Relaxed structures: Pd3Ba on amorphous ZrO2

The learned potential PET-MAD made the oxide and the electrode by melting and quenching. DFT then relaxed the atoms toward forces of 0.1 eV/Å.

A periodic stack of oxide and electrode (Ba11O84Pd34Zr42), relaxed in r2SCAN:
171
Lattice="10.5 0 0 0 10.5 0 0 0 24.709" pbc="T T T"
O 10.314 8.192 0.024
Zr 0.668 10.038 0.032
Zr 6.581 8.245 0.129
Zr 7.89 1.546 0.527
O 10.431 5.05 0.51
Zr 3.99 10.258 0.589
Zr 3.669 3.093 0.777
O 5.563 6.44 0.835
O 7.139 10.174 0.954
O 7.197 3.503 1.114
Zr 9.623 6.652 1.244
O 1.751 2.411 1.323
O 9.653 2.457 1.481
O 4.87 8.704 1.528
O 2.157 10.066 1.582
O 4.566 1.39 1.862
O 2.243 7.277 1.902
O 7.907 7.923 1.853
O 3.883 4.587 2.115
O 10.289 10.247 2.115
Zr 4.118 6.963 2.364
O 8.567 5.364 2.558
O 7.639 1.367 2.707
Zr 8.286 9.695 2.654
Zr 0.709 1.615 2.875
Zr 8.07 3.395 3.096
O 10.226 7.437 3.134
Zr 1.445 8.706 3.124
Zr 5.631 1.072 3.704
O 3.416 8.448 3.847
O 6.559 9.739 3.81
O 5.957 3.101 3.931
O 2.334 2.63 3.979
O 9.911 2.746 4.019
Zr 3.829 4.155 4.143
O 5.085 6.054 4.064
O 1.302 0.14 4.276
Zr 8.846 6.308 4.366
O 2.541 5.487 4.635
O 9.132 9.692 4.587
O 4.072 0.549 4.942
O 8.122 4.427 4.877
O 7.502 7.424 5.369
O 1.288 8.263 5.4
O 6.788 1.147 5.617
O 10.278 5.641 5.571
Zr 3.501 9.201 5.724
Zr 7.35 9.669 5.77
Zr 2.434 1.842 5.859
Zr 5.57 6.745 5.858
O 4.134 3.135 5.978
Zr 9.995 3.51 5.971
Zr 0.132 9.966 6.048
Zr 1.611 6.355 6.229
O 0.214 1.482 6.306
O 5.49 8.86 6.331
Zr 6.416 3.056 6.455
O 1.506 3.707 6.539
O 3.611 7.14 6.524
O 2.283 10.419 6.84
O 5.995 5.152 6.91
O 8.392 3.221 7.128
O 8.865 9.737 7.088
Ba 3.725 4.571 8.447
Ba 8.973 1.196 8.726
Pd 0.842 3.656 8.671
Pd 0.885 6.543 8.653
Pd 5.845 2.268 8.814
Ba 8.083 4.955 9.25
Pd 10.404 8.824 9.631
Ba 2.261 0.002 9.735
Ba 6.668 8.991 10.784
Pd 2.439 2.954 10.922
Pd 0.588 5.086 10.878
Pd 4.757 1.255 11.024
Pd 10.15 2.531 10.952
Pd 5.219 3.9 10.97
Pd 7.383 2.15 11.127
Pd 9.196 7.008 11.157
Pd 9.069 10.492 11.697
Pd 6.587 6.022 12.048
Ba 3.06 6.622 12.007
Pd 0.573 8.762 12.313
Pd 8.857 4.533 12.405
Pd 3.934 9.71 12.545
Pd 1.072 0.925 12.575
Pd 0.81 3.573 13.145
Pd 6.46 0.489 13.155
Pd 6.544 3.526 13.305
Pd 0.182 6.308 13.37
Pd 8.408 8.175 13.371
Pd 8.896 2.096 13.526
Ba 3.661 2.29 13.684
Pd 5.746 7.926 13.758
Pd 4.912 5.312 14.436
Pd 1.991 9.67 14.386
Pd 9.837 10.264 14.379
Pd 7.609 5.769 14.541
Pd 2.153 5.022 14.84
Pd 3.322 7.477 15.093
Pd 4.631 9.932 15.146
Pd 9.88 4.485 15.247
Pd 7.353 9.731 15.301
Ba 6.761 2.147 16.029
Ba 10.076 7.795 16.124
Pd 3.811 4.081 16.604
Ba 1.73 0.843 16.735
Ba 5.846 7.144 16.925
O 2.003 6.768 17.053
Zr 1.073 4.779 17.231
O 0.582 2.896 18.03
O 8.138 7.884 18.132
O 5.274 3.557 18.161
O 7.836 2.191 18.399
O 10.416 6.144 18.417
O 9.797 0.061 18.696
O 2.255 9.409 18.723
O 5.78 10.076 18.841
Zr 2.44 7.05 18.92
O 3.231 1.55 19.057
Zr 7.743 9.59 19.143
Zr 9.668 2.179 19.158
O 4.386 6.992 19.177
O 2.249 5.009 19.335
Zr 3.592 3.477 19.392
Zr 6.838 3.67 19.453
Zr 8.882 6.568 19.55
O 6.931 5.705 19.646
Zr 3.95 10.275 19.638
O 9.052 4.124 19.869
Zr 0.524 9.731 20.181
O 9.438 8.436 20.373
O 6.82 8.231 20.493
O 1.47 7.871 20.561
O 5.188 3.82 20.738
O 10.327 1.315 20.931
O 7.745 0.077 20.975
Zr 5.497 6.761 20.971
O 7.5 2.645 21.187
O 4.39 8.752 21.185
O 2.309 10.275 21.2
O 4.822 0.917 21.475
O 2.785 3.146 21.495
O 9.053 6.172 21.641
O 3.571 6.336 21.883
Zr 8.855 4.141 21.951
Zr 6.165 9.606 22.037
Zr 2.583 8.194 22.226
Zr 2.636 1.358 22.402
Zr 5.759 2.639 22.425
O 0.015 9.582 22.424
Zr 9 0.728 22.453
O 0.304 4.122 22.512
Zr 2.1 4.992 22.454
O 7.012 4.532 22.741
Zr 9.504 7.786 22.784
O 1.191 6.818 22.888
O 5.994 7.364 22.852
O 7.934 9.061 23.128
O 6.938 1.246 23.359
O 9.039 2.68 23.525
O 1.059 1.375 23.611
O 2.541 9.527 23.814
O 5.283 9.592 23.866
O 3.87 1.51 23.995
O 5.079 3.771 24.095
O 2.361 4.066 24.176
O 9.34 0.358 24.448
O 8.168 6.56 24.385
Zr 0.343 3.234 24.596
Zr 6.652 5.039 24.649

A periodic stack of oxide and electrode (Ba11O84Pd34Zr42), relaxed in r2SCAN:
171
Lattice="10.5 0 0 0 10.5 0 0 0 23.9638" pbc="T T T"
Zr 7.822 9.331 0.005
Zr 3.032 8.417 0.08
O 4.08 10.102 0.107
Zr 1.814 5.422 0.208
Zr 7.472 2.444 0.281
O 0.367 0.762 0.485
Zr 1.799 2.213 0.73
O 3.964 6.318 0.735
O 6.055 4.208 0.835
O 5.615 1.534 0.876
O 8.102 0.641 1.012
O 1.498 7.346 1.111
O 7.521 6.451 1.204
O 6.312 8.873 1.27
O 0.276 5.042 1.646
O 9.16 8.943 1.739
O 2.457 4.02 1.788
Zr 4.549 3.286 1.861
Zr 8.86 4.986 1.923
O 3.078 1.234 2.022
Zr 9.733 0.469 2.203
O 8.204 3.022 2.242
O 3.709 8.574 2.164
Zr 4.838 10.39 2.192
O 0.611 2.083 2.704
Zr 0.348 7.816 2.83
Zr 7.431 7.99 2.813
Zr 3.906 6.704 3.07
O 9.186 6.738 3.071
O 0.75 9.828 3.111
O 5.203 2.007 3.33
O 4.441 4.69 3.42
O 5.949 6.846 3.521
O 6.284 9.802 3.501
O 1.85 6.462 3.586
Zr 1.281 4.308 3.72
O 8.696 0.796 3.92
Zr 1.996 0.976 3.865
O 9.759 4.265 3.971
O 3.659 10.284 4.162
Zr 8.409 2.781 4.353
O 2.521 2.833 4.453
O 6.939 4.243 4.73
O 8.087 8.48 4.707
Zr 5.129 2.864 5.15
O 3.949 6.9 5.116
O 0.235 7.871 5.144
Zr 7.192 10.32 5.185
Zr 5.909 5.898 5.388
O 6.879 1.834 5.577
O 1.501 5.002 5.682
O 1.613 0.48 5.876
Zr 1.888 6.973 5.879
O 9.677 2.312 6.017
Zr 3.786 10.116 6.126
O 4.205 1.601 6.427
O 4.888 4.515 6.426
O 7.473 6.546 6.51
Zr 9.068 7.915 6.456
O 5.721 9.712 6.46
O 8.72 9.99 6.646
Zr 10.381 0.686 6.907
O 2.826 8.549 6.937
Ba 8.873 4.366 7.394
Ba 2.572 3.367 7.474
Pd 0.282 6.633 8.33
Ba 6.835 10.308 8.969
Pd 10.137 9.161 9.104
Pd 8.205 7.329 9.187
Pd 0.218 1.308 9.286
Pd 0.429 3.914 9.645
Ba 2.721 8.634 9.561
Pd 8.368 2.688 9.934
Ba 5.714 5.352 9.865
Pd 5.345 2.329 10.373
Pd 2.75 1.583 10.475
Pd 8.813 5.256 10.804
Pd 3.095 4.301 10.928
Pd 0.962 6.188 10.883
Pd 8.924 0.231 11.127
Pd 6.217 8.103 11.121
Pd 1.019 10.182 11.328
Pd 9.063 8.03 11.626
Pd 4.875 0.021 11.784
Pd 3.484 7.008 11.849
Ba 0.62 2.647 12.453
Ba 7.155 2.696 12.664
Pd 3.922 2.5 12.896
Pd 7.184 6.313 12.922
Pd 1.047 7.883 12.898
Pd 7.384 9.727 13.106
Pd 4.681 5.116 13.198
Pd 9.832 5.745 13.22
Pd 1.954 5.269 13.27
Pd 2.762 9.881 13.285
Pd 5.017 8.33 13.524
Pd 10.075 9.999 13.579
Pd 5.312 0.657 14.47
Pd 8.146 4.523 14.939
Pd 5.599 3.469 15.149
Pd 2.955 3.818 15.266
Pd 0.288 4.304 15.285
Pd 5.973 6.238 15.274
Ba 2.746 7 15.565
Ba 9.103 7.474 15.644
Pd 6.301 8.973 15.635
Ba 2.659 0.984 15.828
Ba 9.39 1.237 15.773
Zr 6.077 1.009 16.978
O 7.482 2.475 17.095
O 7.709 10.235 17.149
O 4.91 6.37 17.178
O 2.63 4.573 17.479
Zr 4.603 4.409 17.662
O 4.564 2.249 17.828
O 0.94 6.898 17.793
O 10.474 9.949 17.924
O 10.368 2.808 18.128
Zr 5.345 8.101 18.128
O 7.484 7.798 18.221
Zr 0.764 4.843 18.28
O 5.083 10.172 18.271
O 9.149 5.143 18.49
Zr 8.327 3.17 18.741
O 2.376 10.461 18.688
Zr 8.636 9.552 18.816
O 6.645 4.662 19.025
O 3.419 7.848 18.956
Zr 1.397 8.518 18.984
Zr 0.639 1.167 19.282
Zr 3.994 1.071 19.479
O 8.91 1.116 19.486
O 2.322 2.327 19.523
Zr 7.944 6.338 19.563
O 9.606 7.882 19.711
O 6.373 2.012 19.757
O 4.16 4.812 19.773
O 5.73 7.363 20.099
O 0.832 4.533 20.322
O 7.318 9.72 20.388
O 0.524 9.909 20.541
O 1.648 7.336 20.671
O 8.219 3.516 20.834
Zr 5.806 3.803 20.811
Zr 3.576 6.523 20.766
Zr 7.607 1.172 21.21
O 0.41 2.033 21.159
O 4.142 2.56 21.191
O 4.477 10.471 21.172
Zr 2.179 3.276 21.42
O 8.875 6.117 21.356
Zr 5.774 8.878 21.547
Zr 10.408 7.672 21.727
Zr 9.69 4.337 22.116
O 5.827 5.321 22.086
O 2.796 5.215 22.212
O 4.13 7.749 22.343
Zr 0.411 0.322 22.443
O 6.343 2.47 22.439
O 9.394 9.209 22.639
O 2.283 1.307 22.727
O 8.889 1.586 22.697
O 6.585 10.457 22.73
O 0.257 6.082 22.946
O 6.841 7.796 22.873
O 1.48 8.99 22.91
Zr 4.543 1.287 22.957
O 0.96 3.623 23.256
O 8.644 4.189 23.829
O 3.654 2.921 23.91
Zr 5.918 6.109 23.898

A periodic stack of oxide and electrode (Ba11O84Pd34Zr42), relaxed in r2SCAN:
171
Lattice="10.5 0 0 0 10.5 0 0 0 24.7131" pbc="T T T"
Zr 3.624 7.4 0.34
O 2.588 0.309 0.445
Zr 6.997 5.688 0.365
Zr 8.886 8.996 0.415
O 4.879 9.058 0.385
Zr 9.909 3.995 0.591
O 8.523 2.205 0.659
O 1.191 2.656 0.889
Zr 6.413 2.314 0.974
O 0.854 5.228 1.049
O 1.855 8.194 1.005
O 7.375 7.745 1.143
O 5.206 6.345 1.188
O 10.497 10.447 1.206
O 5.327 0.757 1.574
O 9.871 7.804 1.696
O 6.289 4.219 1.776
O 8.513 5.299 1.85
O 7.91 10.149 1.791
O 3.273 3.924 1.869
Zr 5.976 9.42 2.189
Zr 1.858 9.855 2.188
Zr 1.044 6.665 2.392
Zr 9.34 1.188 2.51
O 3.195 6.848 2.557
O 9.859 3.198 2.69
Zr 4.552 5.172 2.764
O 7.404 2.018 3.005
Zr 1.675 3.073 3.06
Zr 8.343 7.178 3.09
O 3.697 9.66 3.196
O 1.012 0.981 3.322
Zr 7.743 4.035 3.448
O 6.317 7.916 3.554
O 1.716 4.961 3.776
O 1.346 8.518 3.763
O 10.186 6.482 3.883
O 5.652 3.935 4.034
O 3.328 2.361 4.123
O 6.103 10.461 4.126
O 9.182 0.767 4.489
O 7.737 5.751 4.459
Zr 3.33 7.702 4.564
O 4.251 5.909 4.716
O 8.641 8.449 4.669
Zr 4.073 0.595 4.787
O 0.744 2.971 5.14
Zr 7.287 1.342 5.157
O 7.942 3.323 5.404
Zr 0.549 0.888 5.514
Zr 10.479 7.875 5.485
Zr 6.688 8.648 5.55
Zr 4.546 3.818 5.719
O 4.576 8.795 5.725
Zr 1.13 4.891 5.767
O 1.9 7.017 5.834
O 2.482 0.36 5.905
O 5.297 1.822 5.961
O 0.155 9.599 6.443
O 7.248 10.346 6.499
O 2.833 4.447 6.607
Zr 7.785 5.194 6.649
O 9.992 6.101 6.562
O 6.997 7.096 6.746
O 5.864 4.603 6.9
Pd 10.373 2.701 7.365
Ba 4.684 6.591 8.231
Ba 6.354 0.949 8.751
Ba 1.537 10.294 8.835
Pd 8.328 3.782 8.873
Pd 9.337 1.379 9.447
Ba 0.19 5.939 9.351
Pd 1.217 2.862 9.743
Pd 7.506 6.1 9.887
Pd 5.787 3.992 10.167
Pd 6.546 8.582 10.511
Pd 3.756 2.134 10.561
Pd 3.157 4.763 10.56
Pd 9.102 9.4 10.649
Pd 4.237 9.936 10.646
Pd 2.955 7.553 10.676
Pd 5.317 6.424 11.552
Pd 10.355 1.145 11.821
Pd 0.38 7.436 11.76
Pd 1.832 9.787 11.855
Ba 7.959 4.074 12.305
Pd 8.165 7.356 12.376
Ba 6.771 0.136 12.723
Pd 4.633 3.553 12.745
Pd 3.692 0.865 12.926
Ba 1.443 3.34 12.9
Pd 2.849 6.063 12.918
Pd 4.249 8.521 13.002
Pd 9.859 9.433 13.25
Pd 0.079 6.012 14.022
Pd 5.394 5.718 14.113
Pd 1.766 8.224 14.062
Pd 9.219 1.353 14.302
Pd 1.333 0.507 14.369
Pd 6.433 8.1 14.523
Pd 8.011 5.938 14.802
Pd 3.528 2.43 15.076
Pd 9.653 3.947 15.546
Pd 7.363 10.177 15.913
Ba 6.311 3.173 15.994
Ba 2.844 5.647 15.967
Ba 9.807 8.414 15.995
Ba 3.683 9.881 16.325
Pd 1.233 2.126 16.445
Pd 9.014 1.628 16.824
O 1.236 9.397 17.68
O 1.491 4.088 17.895
O 3.091 7.393 18.016
Zr 10.031 4.443 18.099
O 4.675 4.545 18.06
O 0.015 6.491 18.31
O 9.194 10.044 18.37
O 5.281 9.53 18.522
Zr 0.46 0.565 18.633
O 7.912 4.21 18.589
Zr 3.128 3.274 18.74
Zr 7.347 9.371 18.71
O 4.226 1.635 18.831
O 9.669 2.304 18.837
O 6.422 7.234 18.832
Zr 1.308 7.867 18.964
Zr 6.256 5.179 19.149
Zr 4.466 7.788 19.441
O 6.837 0.704 19.72
O 3.218 9.574 19.838
O 1.632 1.853 19.892
Zr 7.988 2.395 19.972
Zr 4.816 0.334 20.134
O 6.039 3.509 20.324
O 0.652 9.463 20.282
O 2.706 4.219 20.512
O 10.147 4.235 20.548
O 8.142 8.731 20.538
O 2.559 7.284 20.619
O 5.019 6.073 20.791
O 5.419 8.793 21.092
O 7.704 5.818 21.195
O 9.002 0.957 21.329
Zr 1.207 3.152 21.373
Zr 2.527 9.19 21.722
O 10.333 7.43 21.806
Zr 6.864 7.624 21.798
Zr 9.633 9.445 21.788
O 7.891 3.198 21.851
Zr 9.724 5.619 22.044
Zr 3.112 5.806 22.078
O 3.955 0.181 22.208
Zr 6.177 4.439 22.207
O 1.251 4.979 22.531
O 4.237 4.172 22.672
O 1.072 10.051 22.771
O 3.273 7.809 23.023
O 2.126 2.276 23.084
Zr 8.3 1.776 23.194
O 8.186 8.413 23.185
O 6.18 6.317 23.295
O 10.149 2.738 23.452
O 9.376 0.057 23.708
O 6.504 1.01 23.868
O 8.999 5.345 23.954
O 6.783 3.788 24.075
Zr 4.474 0.438 24.228
Zr 0.826 1.027 24.178
O 3.109 5.642 24.256
Zr 2.924 3.639 24.494
O 4.473 2.435 24.696
